Relaxed crystal structures

SrNiIrSb2 (P4/nmm), relaxed in r2SCAN:
{"group": "P4/nmm", "origin": 2, "cell": {"a": 4.599, "c": 10.251}, "sites": [["Sr", "2c", 0.25, 0.25, 0.2424], ["Ni", "2a", 0.75, 0.25, 0], ["Ir", "2c", 0.25, 0.25, 0.6237], ["Sb", "2b", 0.75, 0.25, 0.5], ["Sb", "2c", 0.25, 0.25, 0.8829]]}

KRh2Sb2 (I4/mmm), relaxed in r2SCAN:
{"group": "I4/mmm", "cell": {"a": 4.179, "c": 14.444}, "sites": [["K", "2a", 0, 0, 0], ["Rh", "4d", 0, 0.5, 0.25], ["Sb", "4e", 0, 0, 0.3549]]}

NaRhIrSb2 (P4/nmm), relaxed in r2SCAN:
{"group": "P4/nmm", "origin": 2, "cell": {"a": 4.151, "c": 13.382}, "sites": [["Na", "2c", 0.25, 0.25, 0.2477], ["Rh", "2a", 0.75, 0.25, 0], ["Ir", "2b", 0.75, 0.25, 0.5], ["Sb", "2c", 0.25, 0.25, 0.8851], ["Sb", "2c", 0.25, 0.25, 0.6168]]}

KIr2SbAs (P4/nmm), relaxed in r2SCAN:
{"group": "P4/nmm", "origin": 2, "cell": {"a": 4.086, "c": 14.114}, "sites": [["K", "2c", 0.25, 0.25, 0.23], ["Ir", "2a", 0.75, 0.25, 0], ["Ir", "2b", 0.75, 0.25, 0.5], ["As", "2c", 0.25, 0.25, 0.9035], ["Sb", "2c", 0.25, 0.25, 0.6127]]}

KRuIrSb2 (P4/nmm), relaxed in r2SCAN:
{"group": "P4/nmm", "origin": 2, "cell": {"a": 4.175, "c": 14.642}, "sites": [["K", "2c", 0.25, 0.25, 0.2419], ["Ru", "2a", 0.75, 0.25, 0], ["Ir", "2b", 0.75, 0.25, 0.5], ["Sb", "2c", 0.25, 0.25, 0.8956], ["Sb", "2c", 0.25, 0.25, 0.6056]]}

KIrPtSb2 (P4/nmm), relaxed in r2SCAN:
{"group": "P4/nmm", "origin": 2, "cell": {"a": 4.253, "c": 14.175}, "sites": [["K", "2c", 0.25, 0.25, 0.2501], ["Pt", "2a", 0.75, 0.25, 0], ["Ir", "2b", 0.75, 0.25, 0.5], ["Sb", "2c", 0.25, 0.25, 0.8897], ["Sb", "2c", 0.25, 0.25, 0.6064]]}

CsIr2SbAs (P4/nmm), relaxed in r2SCAN:
{"group": "P4/nmm", "origin": 2, "cell": {"a": 4.096, "c": 15.525}, "sites": [["Cs", "2c", 0.25, 0.25, 0.2324], ["Ir", "2a", 0.75, 0.25, 0], ["Ir", "2b", 0.75, 0.25, 0.5], ["As", "2c", 0.25, 0.25, 0.913], ["Sb", "2c", 0.25, 0.25, 0.6021]]}
